Relaxed structures: amorphous Zr63Si22N10Cu5

A learned potential made each cell by melting and quenching, and DFT then relaxed it at 0 K.

A cell of the glass, with its volume free (Cu5N9Si22Zr62), relaxed in r2SCAN:
98
Lattice="12.3052 0 0 0 12.3052 0 0 0 12.3052" pbc="T T T"
N 2.112 0.953 -0.001
Zr 8.473 4.597 0.084
Zr 5.114 3.691 0.238
Zr 1.751 3.14 0.323
Si 11.652 11.541 0.334
Zr 10.335 1.874 0.363
Zr 9.62 9.307 0.689
Zr 10.81 6.312 1.024
Zr 5.386 7.113 0.981
Zr 6.369 10.905 1.19
Zr 3.983 0.87 1.341
Zr 0.334 9.461 1.614
Zr 7.45 1.963 1.692
N 3.63 3.102 1.673
Zr 1.718 6.568 1.868
Zr 0.983 0.359 1.971
Zr 3.259 9.944 2.088
Zr 9.593 11.783 2.128
Si 6.768 4.649 2.417
Si 11.81 2.674 2.47
Zr 8.076 7.086 2.55
Zr 9.504 4.152 2.81
N 4.778 11.338 2.842
Zr 2.029 3.287 3.149
Si 8.114 9.887 3.108
N 10.092 6.213 3.185
N 1.468 10.703 3.195
Si 3.786 7.509 3.364
Zr 4.879 3.009 3.507
Zr 10.565 8.326 3.651
Zr 6.285 0.243 3.971
Zr 12.059 5.206 4.031
Zr 5.549 9.521 4.041
Zr 9.554 1.355 4.183
Zr 3.093 12.111 4.212
Zr 1.382 8.622 4.371
Zr 12.006 11.106 4.496
Zr 5.904 6.361 4.701
N 4.61 1.321 4.884
Si 7.845 8.461 4.992
Zr 7.508 3.533 5.109
Zr 0.078 1.73 5.164
N 1.291 3.775 5.16
Zr 2.515 5.691 5.232
Zr 9.06 6.151 5.301
Si 10.241 3.804 5.611
N 10.679 0.236 5.719
Cu 3.804 8.385 5.659
Zr 8.857 11.074 5.741
Zr 2.983 2.558 5.792
Cu 4.934 4.344 6.111
Si 7.571 1.061 6.248
Cu 9.914 8.66 6.343
Zr 11.702 6.547 6.579
Zr 2.066 10.694 6.742
Zr 4.915 0.713 7.049
Si 1.946 7.857 6.985
Zr 0.362 3.853 7.152
Si 6.744 5.276 7.291
Zr 9.896 1.912 7.41
Zr 5.258 10.056 7.382
Zr 7.471 7.925 7.644
Zr 11.295 11.852 7.664
Cu 7.015 2.866 7.809
Zr 4.355 6.655 7.789
Zr 1.651 1.245 8.008
Zr 11.992 9.009 7.969
Zr 9.262 4.764 8.126
Si 9.308 9.848 8.338
Zr 4.1 3.708 8.565
Zr 7.901 12.153 8.727
Zr 1.112 6.116 8.891
Si 3.298 11.551 8.891
Si 0.938 10.993 9.309
Si 5.852 1.666 9.454
Si 5.419 8.349 9.504
Zr 2.768 8.893 9.475
Si 1.609 3.497 9.8
Zr 9.886 7.387 9.927
Si 10.029 1.005 10.025
Zr 6.578 5.919 10.2
Zr 11.162 3.766 10.287
Zr 5.41 11.316 10.297
Zr 8.017 2.733 10.534
Zr 10.647 10.628 10.467
Zr 3.468 1.499 10.576
Zr 7.551 9.38 10.65
Zr 0.38 1.038 10.774
Zr 3.293 5.914 10.893
Zr 0.21 8.076 11.111
Si 0.636 5.481 11.705
Zr 2.266 11.089 11.707
Cu 8.271 12.179 11.721
N 5.14 5.678 11.794
Si 6.053 1.082 11.89
Si 4.682 9.377 11.9
Si 8.197 7.201 12.111
Si 2.587 8.3 12.291

A cell of the glass, with its volume free (Cu5N11Si22Zr64), relaxed in r2SCAN:
102
Lattice="12.3922 0 0 0 12.3922 0 0 0 12.3922" pbc="T T T"
Zr 8.607 4.228 0.178
Cu 2.702 5.289 0.552
Zr 0.675 6.905 1.234
Zr 7.144 8.829 1.22
Zr 2.867 2.695 1.33
Zr 9.665 11.507 1.252
Zr 4.188 12.112 1.254
Zr 3.98 7.404 1.53
Zr 0.753 0.272 1.556
Zr 7.96 1.676 1.551
Si 10.645 5.767 1.61
Zr 12.307 3.654 1.721
Zr 5.555 4.464 1.707
Zr 10.471 8.532 1.658
Cu 6.787 11.349 1.704
N 5.966 6.729 1.867
Zr 7.992 6.082 2.133
Zr 1.633 9.893 2.185
N 7.736 3.887 2.272
Si 10.752 1.318 2.554
Si 5.059 1.954 2.564
Si 2.444 5.094 2.793
Zr 4.399 9.85 3.223
Zr 9.686 3.803 3.424
N 0.961 11.618 3.618
Si 1.629 2.915 3.766
Si 12.386 8.156 3.809
Zr 8.335 10.038 3.789
Zr 2.88 0.369 3.882
Zr 11.347 10.751 3.91
Zr 6.062 0.006 3.991
Zr 9.802 7.102 4.138
Zr 6.784 3.227 4.243
Cu 3.918 3.584 4.175
Zr 6.019 7.172 4.158
Zr 2.633 7.444 4.181
Zr 0.052 5.284 4.408
Zr 8.966 0.806 4.598
Zr 12.338 0.979 4.879
N 10.234 5.178 5.032
Si 6.089 9.858 5.135
Zr 1.674 10.123 5.392
N 6.863 1.382 5.5
Si 4.247 11.272 5.83
Si 9.679 10.739 6.141
Zr 8.31 5.504 6.23
N 2.233 8.144 6.275
Zr 4.699 1.718 6.363
Zr 10.807 3.578 6.428
Zr 1.499 2.969 6.476
Zr 5.216 4.938 6.538
N 6.27 6.851 6.513
Zr 11.085 8.376 6.523
Zr 7.811 8.475 6.48
Cu 2.247 0.064 6.564
N 0.291 4.816 6.571
Zr 4.41 8.381 6.641
Zr 7.157 11.796 6.607
Zr 2.056 6 6.827
N 12.041 1.785 6.959
Zr 7.552 2.616 7.198
Zr 10.107 0.733 7.446
Zr 12.14 11.174 7.682
N 5.459 3.208 7.97
Zr 1.441 8.46 8.265
Si 2.688 1.303 8.392
Si 9.399 7.094 8.357
Si 9.376 4.081 8.64
Zr 11.857 5.627 8.61
Zr 3.41 3.754 8.816
Zr 6.4 7.166 8.792
Zr 8.807 9.902 8.762
Zr 5.793 10.474 8.897
Si 7.886 0.097 8.988
Zr 2.598 11.135 9.144
Zr 5.456 1.304 9.205
Zr 12.219 2.086 9.168
Si 3.952 8.664 9.267
Zr 11.172 8.78 9.623
Zr 6.38 4.26 9.725
Zr 3.182 6.42 10.316
Zr 10.213 11.929 10.444
Zr 8.542 2.127 10.57
Si 10.695 4.06 10.732
Si 0.429 12.271 10.707
Si 0.46 7.081 10.804
Si 7.142 8.853 10.85
Zr 1.056 4.338 11.046
Si 4.566 11.964 10.971
Zr 2.555 1.52 11.071
Cu 2.038 8.872 11.144
Zr 9.41 6.827 11.214
Si 3.986 4.092 11.473
Zr 7.27 11.656 11.504
Si 9.334 9.593 11.697
Zr 4.614 9.394 11.788
Zr 6.147 6.467 11.931
Zr 5.555 2.03 12.038
Si 2.271 11.15 12.011
N 9.046 0.576 12.118
Zr 12.153 10.001 12.125
Zr 11.112 1.71 12.187

A cell of the glass, with its volume free (Cu5N9Si22Zr62), relaxed in r2SCAN:
98
Lattice="12.2381 0 0 0 12.2381 0 0 0 12.2381" pbc="T T T"
Si 7.35 10.464 0.323
Zr 6.897 3.021 0.449
Zr 2.492 0.64 0.702
Si 0.407 11.077 0.669
Si 4.02 10.411 1.116
Zr 5.793 0.313 1.594
Zr 11.416 8.722 1.65
Zr 3.936 7.074 1.68
Si 1.295 7.234 1.757
Si 9.163 3.617 1.948
Si 5.181 4.582 1.903
Zr 8.72 0.732 2.038
Zr 11.844 2.501 2.009
Zr 2.134 4.661 2.123
Zr 11.027 5.743 2.085
N 9.547 7.509 2.082
Zr 7.69 6.061 2.211
Zr 8.757 9.752 2.598
Zr 5.912 9.277 2.696
Zr 1.886 9.835 2.837
Zr 11.263 11.612 2.906
Zr 3.886 2.342 2.98
Si 1.725 0.55 3.352
Zr 6.949 2.961 3.552
N 5.528 1.017 3.686
N 9.202 11.621 3.794
Si 0.277 4.207 4.012
Zr 4.08 11.459 4.049
Zr 4.821 5.832 4.214
Zr 9.562 7.446 4.329
Si 11.895 9.164 4.315
Zr 1.205 6.771 4.378
Si 3.978 8.508 4.402
Zr 9.827 4.43 4.468
Zr 7.132 11.913 4.584
Cu 0.279 1.941 4.793
Si 7.402 5.504 4.987
Zr 9.807 1.242 5.113
Zr 0.531 11.499 5.394
Zr 2.615 4.132 5.542
Zr 9.661 10.323 5.647
Zr 5.219 2.044 5.655
Zr 7.051 8.532 5.671
Zr 1.952 9.146 6.07
Zr 2.718 1.064 6.187
N 7.473 10.594 6.316
N 9.25 8.304 6.473
Zr 11.225 3.729 6.683
Zr 3.67 7.066 6.722
Zr 11.403 7.628 6.654
Zr 7.962 3.068 6.838
Zr 5.619 5.174 7.142
Si 1.165 5.986 7.111
N 9.832 1.816 7.186
Zr 8.768 6.336 7.186
Zr 5.433 10.617 7.181
Si 1.38 2.867 7.686
Si 12.144 10.126 7.656
Zr 8.159 12.205 7.675
Zr 11.674 0.718 7.824
Si 3.836 3.113 7.753
Cu 6.314 7.747 8.151
Zr 2.438 11.153 8.199
Zr 5.325 1.004 8.441
N 7.389 1.853 8.775
Zr 9.914 9.129 8.816
Cu 9.57 4.673 8.882
Zr 2.715 5.07 9.103
Zr 1.054 7.982 9.147
N 6.414 11.453 9.095
Zr 4.026 8.554 9.242
Zr 9.47 2.259 9.386
Zr 12.12 4.18 9.501
Zr 6.228 3.529 9.65
Si 9.972 11.786 9.675
Si 5.088 6.044 9.837
Si 10.564 6.639 9.838
Zr 2.451 1.735 9.867
Zr 7.302 9.711 9.902
N 2.41 9.878 9.934
Zr 7.713 6.351 10.047
Zr 0.406 10.922 10.244
Zr 4.508 11.183 10.636
Zr 7.388 0.54 10.764
Si 11.474 8.6 11.135
Si 3.2 6.777 11.188
Zr 11.806 1.193 11.402
Si 4.866 1.575 11.37
Zr 9.815 4.585 11.713
Zr 3.826 4.156 11.844
Zr 0.551 6.049 11.771
Zr 5.576 8.337 11.897
Si 1.251 3.192 11.994
Zr 2.145 9.123 11.954
Cu 6.234 5.641 12.099
Zr 9.989 10.848 12.108
Cu 9.512 2.029 12.176
Zr 8.996 7.916 12.162

A cell of the glass, with its volume free (Cu5N11Si22Zr64), relaxed in r2SCAN:
102
Lattice="12.3938 0 0 0 12.3938 0 0 0 12.3938" pbc="T T T"
Zr 2.84 8.005 0.029
Zr 8.285 3.49 0.104
N 0.65 7.811 0.156
Zr 9.432 0.633 0.331
Zr 7.888 6.708 0.29
Zr 10.825 7.821 0.328
Zr 3.138 4.714 0.522
Si 12.381 0.337 0.846
Zr 5.886 0.862 0.76
Zr 0.446 9.958 0.812
Si 5.168 7.033 0.854
N 9.94 2.673 1.174
Si 0.576 4.19 1.308
Zr 7.542 10.468 1.373
Zr 10.367 5.005 1.661
N 8.173 5.069 1.724
Zr 4.559 9.753 1.748
Zr 2.052 1.947 1.818
Zr 5.982 4.539 1.928
Zr 0.688 6.783 2.084
Zr 10.402 11.214 2.413
Si 3.782 12.262 2.391
N 10.978 7.141 2.561
Cu 6.407 7.715 2.601
Zr 11.193 1.912 2.801
Zr 8.008 1.082 2.94
Zr 9.027 8.086 2.944
Si 2.184 8.961 2.902
Si 3.67 3.779 2.988
Zr 3.686 6.614 3.098
Zr 1.292 11.664 3.102
Cu 5.859 11.884 3.283
Zr 11.857 9.072 3.582
Zr 8.127 4.963 3.902
N 9.681 0.347 4.033
Zr 1.317 4.311 4.003
Cu 6.3 9.646 4.034
Si 0.908 1.666 4.52
Zr 3.878 1.433 4.573
Zr 10.879 6.162 4.632
Si 6.577 2.724 4.758
Zr 8.543 10.739 4.791
Zr 3.773 10.276 4.91
Zr 1.379 7.484 5.152
Zr 4.691 4.616 5.276
Zr 5.768 7.358 5.256
Zr 11.32 12.117 5.287
Si 8.494 7.288 5.487
Si 1.764 12.126 5.749
Zr 8.753 1.501 5.853
Zr 6.319 12.222 5.95
Zr 11.242 2.903 5.958
Zr 10.626 9.023 6.336
Si 0.265 5.045 6.394
Zr 2.253 2.703 6.934
Zr 7.915 4.884 6.869
N 10.559 0.993 7.029
Si 3.995 8.37 7.129
Zr 2.547 5.837 7.199
Zr 5.381 2.606 7.349
Zr 1.572 9.651 7.275
N 3.972 4.287 7.374
Zr 7.263 8.856 7.535
Si 9.55 6.945 7.642
Zr 3.554 12.33 7.613
Si 10.416 4.651 7.827
Zr 9.318 11.521 7.765
Zr 0.039 0.56 7.956
Zr 5.389 6.007 8.06
Si 7.377 1.043 8.442
Zr 12.236 6.975 8.404
Cu 6.166 11.264 8.383
N 3.659 1.856 8.632
Si 11.647 10.29 8.551
Zr 0.296 3.812 8.945
Zr 9.952 2.114 8.985
N 1.628 5.6 9.285
Zr 7.27 3.772 9.544
Si 7.716 6.726 9.477
Zr 4.023 10.125 9.521
Zr 3.461 4.014 9.603
Zr 3.017 7.271 9.611
Cu 1.536 11.209 9.564
Zr 9.744 8.711 9.784
N 12.014 1.742 9.859
Zr 1.91 1.502 9.994
Zr 5.089 0.943 10.104
Zr 10.053 5.517 10.434
N 11.382 7.293 10.501
Zr 7.777 11.242 10.48
Zr 0.564 8.937 10.564
Zr 11.459 12.024 10.681
Si 7.779 1.44 10.879
Zr 5.988 8.537 10.881
Zr 5.545 5.744 11.043
Zr 0.666 5.91 11.301
Zr 11.572 2.749 11.83
Si 5.564 3.266 11.776
Si 5.418 10.996 11.828
Si 3.527 2.097 12.011
Si 9.785 10.274 12.148
Zr 2.716 11.853 12.207

A cell of the glass, with its volume free (Cu5N9Si22Zr62), relaxed in r2SCAN:
98
Lattice="12.2624 0 0 0 12.2624 0 0 0 12.2624" pbc="T T T"
Zr 10.753 3.396 0.094
Si 0.084 0.703 0.43
Zr 7.851 8.315 0.538
Cu 3.771 2.228 0.812
Si 0.427 5.387 0.853
Zr 4.578 7.293 0.943
Cu 2.575 9.288 1.147
N 6.808 6.447 1.194
Zr 8.069 2.658 1.335
Zr 5.363 10.178 1.369
Zr 11.321 10.56 1.411
Si 10.23 0.993 1.604
Zr 8.793 5.546 1.57
Zr 8.478 11.189 1.755
Zr 2.39 12 1.835
Zr 5.588 4.63 1.896
Zr 5.873 0.824 2.02
Zr 1.022 2.831 1.966
Cu 9.98 7.847 2.145
Zr 0.549 7.897 2.194
Zr 2.566 5.668 2.685
Si 10.458 2.995 2.884
N 4.608 6.546 3.019
Zr 6.72 7.369 3.31
N 1.663 1.218 3.41
Zr 11.596 5.392 3.472
Zr 3.509 2.364 3.647
Zr 11.969 0.418 3.702
Zr 3.801 8.776 3.707
Si 0.875 10.156 3.724
Si 4.393 11.594 3.667
Si 6.189 2.819 3.798
Zr 8.583 1.107 3.862
N 8.83 11.162 3.982
Zr 10.233 9.523 4.093
Zr 8.396 4.255 4.195
Si 9.332 6.803 4.276
Zr 6.824 10.429 4.325
Zr 4.677 5.328 4.804
Zr 2.288 0.082 5.344
Zr 1.687 7.528 5.28
Zr 11.136 2.999 5.509
Zr 5.872 0.791 5.586
Si 7.008 6.051 5.692
Zr 1.745 4.459 5.818
Si 4.475 10.702 5.956
Zr 9.405 11.771 6.113
Zr 11.314 7.102 6.332
N 10.31 9.434 6.325
Si 11.957 0.655 6.401
Si 3.55 2.312 6.389
Si 8.685 2.267 6.395
Zr 5.451 8.19 6.442
Zr 0.023 10.22 6.4
Zr 8.477 8.273 6.469
Zr 6.178 3.362 6.639
Zr 9.13 5.03 6.97
Si 3.572 6.336 7.029
N 0.805 8.316 7.223
Zr 6.846 10.703 7.49
Si 11.846 4.536 7.733
Zr 2.869 9.204 7.691
Zr 1.35 2.013 8.153
Zr 6.132 5.644 8.222
Zr 1.355 6.449 8.366
Zr 4.335 0.261 8.469
Zr 9.623 10.19 8.526
Zr 7.694 0.958 8.708
Zr 10.279 2.542 8.698
Zr 3.442 4.061 8.768
Zr 11.563 12.055 8.915
Cu 7.752 3.757 8.962
Si 5.292 9.303 9.053
Si 1.832 11.312 9.094
Zr 0.044 8.927 9.226
N 3.57 1.999 9.404
Zr 7.874 8.001 9.57
Zr 9.978 5.556 9.707
Zr 4.141 6.94 9.771
N 2.345 5.622 10.141
N 5.012 4.798 10.169
Si 12.056 1.849 10.539
Zr 0.566 4.417 10.498
Zr 5.423 2.652 10.607
Zr 6.966 10.887 10.705
Si 8.404 2.907 10.909
Zr 3.448 10.115 10.925
Zr 2.379 1.17 10.975
Si 5.751 8.56 11.245
Zr 9.748 0.384 11.326
Si 9.739 9.858 11.307
Zr 6.657 5.585 11.38
Zr 1.674 7.331 11.498
Zr 0.473 10.394 11.594
Cu 7.077 0.937 11.783
Si 4.704 0.077 11.913
Zr 3.423 4.723 11.914
Zr 10.895 7.354 11.918

A cell of the glass, with its volume free (Cu5N11Si22Zr64), relaxed in r2SCAN:
102
Lattice="12.3605 0 0 0 12.3605 0 0 0 12.3605" pbc="T T T"
Zr 8.793 2.361 0.112
Zr 2.837 8.004 0.232
Si 1.256 2.916 0.274
Zr 6.214 0.806 0.383
Zr 6.368 4.34 0.533
Zr 12.013 7.849 0.487
Si 3.95 5.55 0.558
Zr 1.14 10.592 0.623
Zr 4.379 10.621 0.603
Zr 6.111 7.822 0.756
Si 7.209 10.464 0.911
N 9.989 0.634 0.965
N 10.118 8.473 1.489
Zr 9.93 5.974 1.621
Zr 1.099 5.236 1.739
N 2.834 11.85 1.684
Zr 11.131 2.338 1.941
Zr 10.805 10.941 1.882
Zr 3.93 3.431 2.418
Si 6.691 2.53 2.525
N 12.042 6.641 2.471
Zr 8.398 0.315 2.561
Zr 1.297 0.77 2.56
Zr 8.311 8.467 2.834
Zr 4.632 0.504 2.939
Zr 4.129 6.948 2.992
N 6.236 7.663 2.982
Zr 6.777 5.407 3.063
Zr 1.432 7.921 3.251
Zr 2.873 10.517 3.393
Zr 9.159 3.496 3.534
Zr 11.03 8.277 3.517
Zr 5.881 9.917 3.573
Si 10.831 0.562 4.052
Si 2.234 4.921 4.181
Si 9.09 6.193 4.174
Zr 0.457 2.71 4.346
Zr 11.778 5.555 4.543
Zr 0.196 10.653 4.667
Si 4.634 4.914 4.788
Si 6.794 12.236 4.752
Si 1.839 0.369 5.194
Zr 6.198 2.52 5.196
Zr 9.454 10.739 5.218
Zr 6.365 7.116 5.253
Si 3.965 8.801 5.265
Zr 3.308 2.693 5.749
Si 0.385 8.005 5.739
Zr 4.292 11.728 5.811
Zr 8.941 1.349 5.958
Cu 10.701 3.212 5.951
Zr 2.881 6.561 6.324
Zr 9.884 7.644 6.31
Si 7.535 9.204 6.34
Zr 8.455 4.676 6.385
Zr 11.58 0.222 6.821
Zr 0.755 3.506 6.96
Si 11.618 9.7 7.133
Si 10.986 5.266 7.248
Zr 2.075 9.733 7.196
N 9.36 11.806 7.194
Zr 5.549 4.975 7.351
Zr 7.135 11.69 7.358
Cu 7.425 2.507 7.723
Si 7.526 6.976 7.831
Zr 2.135 0.36 7.868
N 2.54 2.5 7.949
Zr 5.273 8.752 7.884
Zr 4.693 2.028 8.346
Zr 0.298 7.201 8.309
Si 4.635 11.424 8.43
Zr 9.246 9.686 8.591
Zr 2.869 4.614 8.696
Zr 10.151 3.092 8.799
Zr 9.847 0.37 9.109
Si 2.946 7.593 9.198
N 5.004 4.151 9.29
Si 12.284 4.697 9.265
Zr 9.683 6.132 9.466
Zr 1.09 2.302 9.841
Zr 7.249 4.136 9.901
Zr 7.131 1.173 9.986
Cu 7.199 7.806 10.019
Zr 12.01 10.797 10.067
Si 11.064 8.22 10.231
Zr 2.792 10.564 10.267
Zr 5.028 6.13 10.412
Zr 6.563 10.507 10.472
Si 4.68 0.183 10.632
Cu 1.09 8.494 10.552
Cu 4.738 8.7 10.712
N 1.264 12.056 10.961
Zr 1.726 5.555 11.101
Zr 4.405 3.146 11.212
N 6.746 2.715 11.499
Zr 11.28 4.101 11.693
Si 7.905 6.174 11.684
Zr 9.173 11.694 11.745
Zr 11.847 0.772 11.998
Zr 9.1 8.63 11.993
N 11.35 10.827 12.156
Zr 2.709 0.709 12.252
